Relaxed structures: P63/mmc BN(0001) on C2/m MnPS3(001)

16 cells of BN(0001) on 3 of MnPS3(001), with [2-1-10] along [010]; the film is strained by +4.3% and +4.3% in the plane and +0.4% along its normal. The learned potential PET-MAD placed the film on the substrate, for up to three pairs of terminations. DFT then relaxed up to 6 Å on each side of the interface, with the rest of the substrate held and the rest of the film rigid, and the same atoms of each slab alone.

The interface (96 B, 18 Mn, 96 N, 18 P and 54 S atoms), relaxed in r2SCAN+rVV10:
282
Lattice="0 10.4383 0 -9.0411 5.2192 0 0 0 50.4" pbc="T T F"
S -2.995 3.523 6.956
S -5.934 5.219 6.964
S -9.023 6.915 6.956
S -2.995 6.915 6.956
S -6.009 8.742 6.956
S -8.947 10.438 6.964
S -2.92 10.438 6.964
S -6.009 12.134 6.956
S -9.023 13.962 6.956
P -3.972 5.219 7.476
P -6.986 10.438 7.476
P -0.959 10.438 7.476
Mn -0.961 3.475 8.573
Mn -6.989 6.963 8.573
Mn -0.961 6.963 8.573
Mn -3.975 8.694 8.573
Mn -3.975 12.182 8.573
Mn -6.989 13.913 8.573
P -3.978 5.219 9.671
P -6.992 10.438 9.671
P -0.964 10.438 9.671
S -1.941 1.696 10.19
S -4.955 3.523 10.19
S -8.044 5.219 10.183
S -2.017 5.219 10.183
S -4.955 6.915 10.19
S -7.968 8.742 10.19
S -1.941 8.742 10.19
S -5.03 10.438 10.183
S -7.968 12.134 10.19
S -1.008 3.523 13.453
S -3.946 5.219 13.461
S -7.035 6.915 13.453
S -1.008 6.915 13.453
S -4.022 8.742 13.453
S -6.96 10.438 13.461
S -0.932 10.438 13.461
S -4.022 12.134 13.453
S -7.035 13.962 13.453
P -8.012 5.219 13.973
P -1.985 5.219 13.973
P -4.998 10.438 13.973
Mn -1.988 1.744 15.07
Mn -5.001 3.475 15.07
Mn -5.001 6.963 15.07
Mn -8.015 8.694 15.07
Mn -1.988 8.694 15.07
Mn -8.015 12.182 15.07
P -8.018 5.219 16.167
P -1.99 5.219 16.167
P -5.004 10.438 16.167
S -2.967 3.523 16.687
S -6.057 5.219 16.679
S -0.029 5.219 16.679
S -8.995 6.915 16.687
S -2.967 6.915 16.687
S -5.981 8.742 16.687
S -3.043 10.438 16.679
S -5.981 12.134 16.687
S -8.995 13.962 16.687
S -2.035 1.701 19.945
S -5.048 3.518 19.949
S -5.047 6.918 19.946
S -8.061 8.737 19.942
S -7.993 5.218 19.958
S -1.965 5.22 19.96
S -2.034 8.739 19.952
S -4.98 10.44 19.954
S -8.063 12.139 19.95
P -6.026 5.219 20.469
P -9.039 10.436 20.468
P -3.014 10.44 20.468
Mn -0.003 1.743 21.564
Mn -3.016 3.477 21.569
Mn -3.018 6.962 21.57
Mn -6.031 8.695 21.563
Mn -0.003 8.696 21.572
Mn -6.033 12.18 21.569
P -6.028 5.221 22.669
P 0.001 5.215 22.668
P -3.018 10.442 22.667
S -0.98 3.514 23.186
S -4.066 5.221 23.189
S -7.01 6.921 23.184
S -0.981 6.913 23.19
S -4.002 8.742 23.184
S -7.077 10.431 23.185
S -1.055 10.443 23.185
S -4.001 12.142 23.184
S -7.009 13.96 23.19
N -1.067 2.047 26.588
N -3.325 3.354 26.582
B -1.818 3.353 26.587
N -5.584 4.663 26.583
B -4.076 4.66 26.587
N -1.065 4.659 26.596
N -7.844 5.966 26.592
B -6.337 5.968 26.589
N -3.324 5.966 26.603
B -1.818 5.964 26.611
B -8.601 7.269 26.585
N -5.583 7.273 26.587
B -4.076 7.27 26.604
N -1.066 7.268 26.629
N -7.847 8.573 26.579
B -6.34 8.576 26.581
N -3.322 8.575 26.618
B -1.816 8.573 26.628
B -8.6 9.879 26.596
N -5.588 9.881 26.585
B -4.08 9.876 26.6
N -1.063 9.877 26.624
N -7.849 11.185 26.6
B -6.341 11.187 26.589
N -3.326 11.181 26.593
B -1.819 11.18 26.602
B -8.601 12.491 26.616
N -5.587 12.492 26.585
B -4.08 12.488 26.584
N -7.847 13.794 26.611
B -6.341 13.797 26.59
B -8.598 15.1 26.611
B -1.067 2.054 29.856
B -3.327 3.359 29.857
N -1.82 3.36 29.856
B -5.59 4.661 29.856
N -4.083 4.662 29.856
B -1.064 4.663 29.857
B -7.85 5.966 29.857
N -6.343 5.967 29.855
B -3.326 5.965 29.856
N -1.82 5.966 29.857
N -8.601 7.272 29.855
B -5.586 7.27 29.856
N -4.079 7.271 29.857
B -1.066 7.271 29.857
B -7.845 8.575 29.855
N -6.338 8.576 29.855
B -3.326 8.575 29.858
N -1.819 8.576 29.859
N -8.598 9.88 29.856
B -5.584 9.881 29.856
N -4.077 9.882 29.856
B -1.069 9.882 29.858
B -7.844 11.184 29.857
N -6.337 11.186 29.855
B -3.327 11.188 29.856
N -1.82 11.188 29.856
N -8.6 12.488 29.858
B -5.586 12.492 29.856
N -4.08 12.493 29.855
B -7.849 13.795 29.857
N -6.343 13.794 29.856
N -8.603 15.099 29.857
N -1.067 2.055 33.105
N -3.328 3.36 33.105
B -1.821 3.36 33.105
N -5.588 4.665 33.105
B -4.081 4.665 33.105
N -1.067 4.665 33.105
N -7.848 5.97 33.105
B -6.341 5.97 33.105
N -3.328 5.97 33.105
B -1.821 5.97 33.105
B -8.601 7.274 33.105
N -5.588 7.274 33.105
B -4.081 7.274 33.105
N -1.067 7.274 33.105
N -7.848 8.579 33.105
B -6.341 8.579 33.105
N -3.328 8.579 33.105
B -1.821 8.579 33.105
B -8.601 9.884 33.105
N -5.588 9.884 33.105
B -4.081 9.884 33.105
N -1.067 9.884 33.105
N -7.848 11.189 33.105
B -6.341 11.189 33.105
N -3.328 11.189 33.105
B -1.821 11.189 33.105
B -8.601 12.493 33.105
N -5.588 12.493 33.105
B -4.081 12.493 33.105
N -7.848 13.798 33.105
B -6.341 13.798 33.105
B -8.601 15.103 33.105
B -1.067 2.055 36.354
B -3.328 3.36 36.354
N -1.821 3.36 36.354
B -5.588 4.665 36.354
N -4.081 4.665 36.354
B -1.067 4.665 36.354
B -7.848 5.97 36.354
N -6.341 5.97 36.354
B -3.328 5.97 36.354
N -1.821 5.97 36.354
N -8.601 7.274 36.354
B -5.588 7.274 36.354
N -4.081 7.274 36.354
B -1.067 7.274 36.354
B -7.848 8.579 36.354
N -6.341 8.579 36.354
B -3.328 8.579 36.354
N -1.821 8.579 36.354
N -8.601 9.884 36.354
B -5.588 9.884 36.354
N -4.081 9.884 36.354
B -1.067 9.884 36.354
B -7.848 11.189 36.354
N -6.341 11.189 36.354
B -3.328 11.189 36.354
N -1.821 11.189 36.354
N -8.601 12.493 36.354
B -5.588 12.493 36.354
N -4.081 12.493 36.354
B -7.848 13.798 36.354
N -6.341 13.798 36.354
N -8.601 15.103 36.354
N -1.067 2.053 39.793
N -3.328 3.358 39.793
B -1.821 3.359 39.793
N -5.588 4.663 39.793
B -4.081 4.664 39.793
N -1.067 4.663 39.793
N -7.848 5.968 39.793
B -6.341 5.969 39.793
N -3.328 5.968 39.793
B -1.821 5.969 39.793
B -8.601 7.274 39.793
N -5.588 7.272 39.793
B -4.081 7.274 39.793
N -1.067 7.272 39.793
N -7.848 8.577 39.793
B -6.341 8.578 39.793
N -3.328 8.577 39.793
B -1.821 8.578 39.793
B -8.601 9.883 39.793
N -5.588 9.882 39.793
B -4.081 9.883 39.793
N -1.067 9.882 39.793
N -7.848 11.187 39.793
B -6.341 11.188 39.793
N -3.328 11.187 39.793
B -1.821 11.188 39.793
B -8.601 12.493 39.793
N -5.588 12.492 39.793
B -4.081 12.493 39.793
N -7.848 13.796 39.793
B -6.341 13.797 39.793
B -8.601 15.102 39.793
B -1.082 2.048 43.188
B -3.342 3.353 43.188
N -1.834 3.353 43.188
B -5.602 4.658 43.188
N -4.095 4.658 43.188
B -1.082 4.658 43.188
B -7.863 5.963 43.188
N -6.355 5.963 43.188
B -3.342 5.963 43.188
N -1.834 5.963 43.188
N -8.615 7.268 43.188
B -5.602 7.268 43.188
N -4.095 7.268 43.188
B -1.082 7.268 43.188
B -7.863 8.572 43.188
N -6.355 8.573 43.188
B -3.342 8.572 43.188
N -1.834 8.573 43.188
N -8.615 9.877 43.188
B -5.602 9.877 43.188
N -4.095 9.877 43.188
B -1.082 9.877 43.188
B -7.863 11.182 43.188
N -6.355 11.182 43.188
B -3.342 11.182 43.188
N -1.834 11.182 43.188
N -8.615 12.487 43.188
B -5.602 12.487 43.188
N -4.095 12.487 43.188
B -7.863 13.791 43.188
N -6.355 13.792 43.188
N -8.615 15.097 43.188

The strained slab of P63/mmc BN(0001) alone (96 B and 96 N atoms), relaxed in r2SCAN+rVV10:
192
Lattice="0 10.4383 0 -9.0411 5.2192 0 0 0 30.24" pbc="T T F"
N -1.062 2.055 6.711
N -3.322 3.361 6.71
B -1.815 3.36 6.716
N -5.581 4.665 6.709
B -4.074 4.666 6.712
N -1.062 4.666 6.709
N -7.84 5.968 6.708
B -6.333 5.97 6.712
N -3.323 5.971 6.708
B -1.816 5.97 6.714
B -8.595 7.273 6.713
N -5.58 7.275 6.711
B -4.075 7.276 6.712
N -1.062 7.274 6.711
N -7.843 8.58 6.71
B -6.337 8.578 6.712
N -3.322 8.58 6.711
B -1.815 8.58 6.714
B -8.597 9.884 6.712
N -5.582 9.883 6.707
B -4.074 9.885 6.714
N -1.06 9.884 6.708
N -7.843 11.188 6.709
B -6.337 11.189 6.712
N -3.322 11.19 6.71
B -1.815 11.188 6.715
B -8.596 12.495 6.715
N -5.581 12.492 6.71
B -4.074 12.494 6.714
N -7.841 13.799 6.709
B -6.334 13.797 6.714
B -8.595 15.103 6.713
B -1.06 2.064 10.093
B -3.322 3.371 10.093
N -1.815 3.369 10.092
B -5.584 4.673 10.088
N -4.077 4.675 10.092
B -1.061 4.675 10.091
B -7.844 5.979 10.09
N -6.337 5.978 10.092
B -3.324 5.98 10.089
N -1.818 5.979 10.093
N -8.594 7.284 10.092
B -5.584 7.283 10.096
N -4.078 7.285 10.091
B -1.062 7.283 10.094
B -7.843 8.589 10.093
N -6.337 8.588 10.092
B -3.323 8.588 10.094
N -1.817 8.587 10.092
N -8.595 9.894 10.092
B -5.582 9.892 10.088
N -4.076 9.893 10.092
B -1.062 9.892 10.09
B -7.843 11.2 10.09
N -6.336 11.197 10.092
B -3.321 11.197 10.09
N -1.815 11.198 10.092
N -8.596 12.504 10.092
B -5.582 12.502 10.096
N -4.074 12.503 10.091
B -7.843 13.808 10.093
N -6.336 13.807 10.092
N -8.596 15.112 10.092
N -1.072 2.062 13.499
N -3.332 3.367 13.499
B -1.825 3.367 13.499
N -5.592 4.671 13.499
B -4.085 4.671 13.499
N -1.072 4.671 13.499
N -7.852 5.976 13.499
B -6.346 5.976 13.499
N -3.332 5.976 13.499
B -1.825 5.976 13.499
B -8.606 7.281 13.499
N -5.592 7.281 13.499
B -4.085 7.281 13.499
N -1.072 7.281 13.499
N -7.852 8.586 13.499
B -6.346 8.586 13.499
N -3.332 8.586 13.499
B -1.825 8.586 13.499
B -8.606 9.891 13.499
N -5.592 9.891 13.499
B -4.085 9.891 13.499
N -1.072 9.891 13.499
N -7.852 11.195 13.499
B -6.346 11.195 13.499
N -3.332 11.195 13.499
B -1.825 11.195 13.499
B -8.606 12.5 13.499
N -5.592 12.5 13.499
B -4.085 12.5 13.499
N -7.852 13.805 13.499
B -6.346 13.805 13.499
B -8.606 15.11 13.499
B -1.072 2.062 16.748
B -3.332 3.367 16.748
N -1.825 3.367 16.748
B -5.592 4.671 16.748
N -4.085 4.671 16.748
B -1.072 4.671 16.748
B -7.852 5.976 16.748
N -6.346 5.976 16.748
B -3.332 5.976 16.748
N -1.825 5.976 16.748
N -8.606 7.281 16.748
B -5.592 7.281 16.748
N -4.085 7.281 16.748
B -1.072 7.281 16.748
B -7.852 8.586 16.748
N -6.346 8.586 16.748
B -3.332 8.586 16.748
N -1.825 8.586 16.748
N -8.606 9.891 16.748
B -5.592 9.891 16.748
N -4.085 9.891 16.748
B -1.072 9.891 16.748
B -7.852 11.195 16.748
N -6.346 11.195 16.748
B -3.332 11.195 16.748
N -1.825 11.195 16.748
N -8.606 12.5 16.748
B -5.592 12.5 16.748
N -4.085 12.5 16.748
B -7.852 13.805 16.748
N -6.346 13.805 16.748
N -8.606 15.11 16.748
N -1.072 2.06 20.187
N -3.332 3.365 20.187
B -1.825 3.366 20.187
N -5.592 4.67 20.187
B -4.085 4.671 20.187
N -1.072 4.67 20.187
N -7.853 5.974 20.187
B -6.345 5.976 20.187
N -3.332 5.974 20.187
B -1.825 5.976 20.187
B -8.606 7.28 20.187
N -5.592 7.279 20.187
B -4.085 7.28 20.187
N -1.072 7.279 20.187
N -7.853 8.584 20.187
B -6.345 8.585 20.187
N -3.332 8.584 20.187
B -1.825 8.585 20.187
B -8.606 9.89 20.187
N -5.592 9.889 20.187
B -4.085 9.89 20.187
N -1.072 9.889 20.187
N -7.853 11.194 20.187
B -6.345 11.195 20.187
N -3.332 11.194 20.187
B -1.825 11.195 20.187
B -8.606 12.499 20.187
N -5.592 12.498 20.187
B -4.085 12.499 20.187
N -7.853 13.803 20.187
B -6.345 13.804 20.187
B -8.606 15.109 20.187
B -1.086 2.055 23.582
B -3.346 3.36 23.582
N -1.839 3.36 23.582
B -5.606 4.665 23.582
N -4.099 4.665 23.582
B -1.086 4.665 23.582
B -7.867 5.97 23.582
N -6.359 5.97 23.582
B -3.346 5.97 23.582
N -1.839 5.97 23.582
N -8.62 7.275 23.582
B -5.606 7.274 23.582
N -4.099 7.275 23.582
B -1.086 7.274 23.582
B -7.867 8.579 23.582
N -6.359 8.579 23.582
B -3.346 8.579 23.582
N -1.839 8.579 23.582
N -8.62 9.884 23.582
B -5.606 9.884 23.582
N -4.099 9.884 23.582
B -1.086 9.884 23.582
B -7.867 11.189 23.582
N -6.359 11.189 23.582
B -3.346 11.189 23.582
N -1.839 11.189 23.582
N -8.62 12.494 23.582
B -5.606 12.493 23.582
N -4.099 12.494 23.582
B -7.867 13.798 23.582
N -6.359 13.799 23.582
N -8.62 15.103 23.582
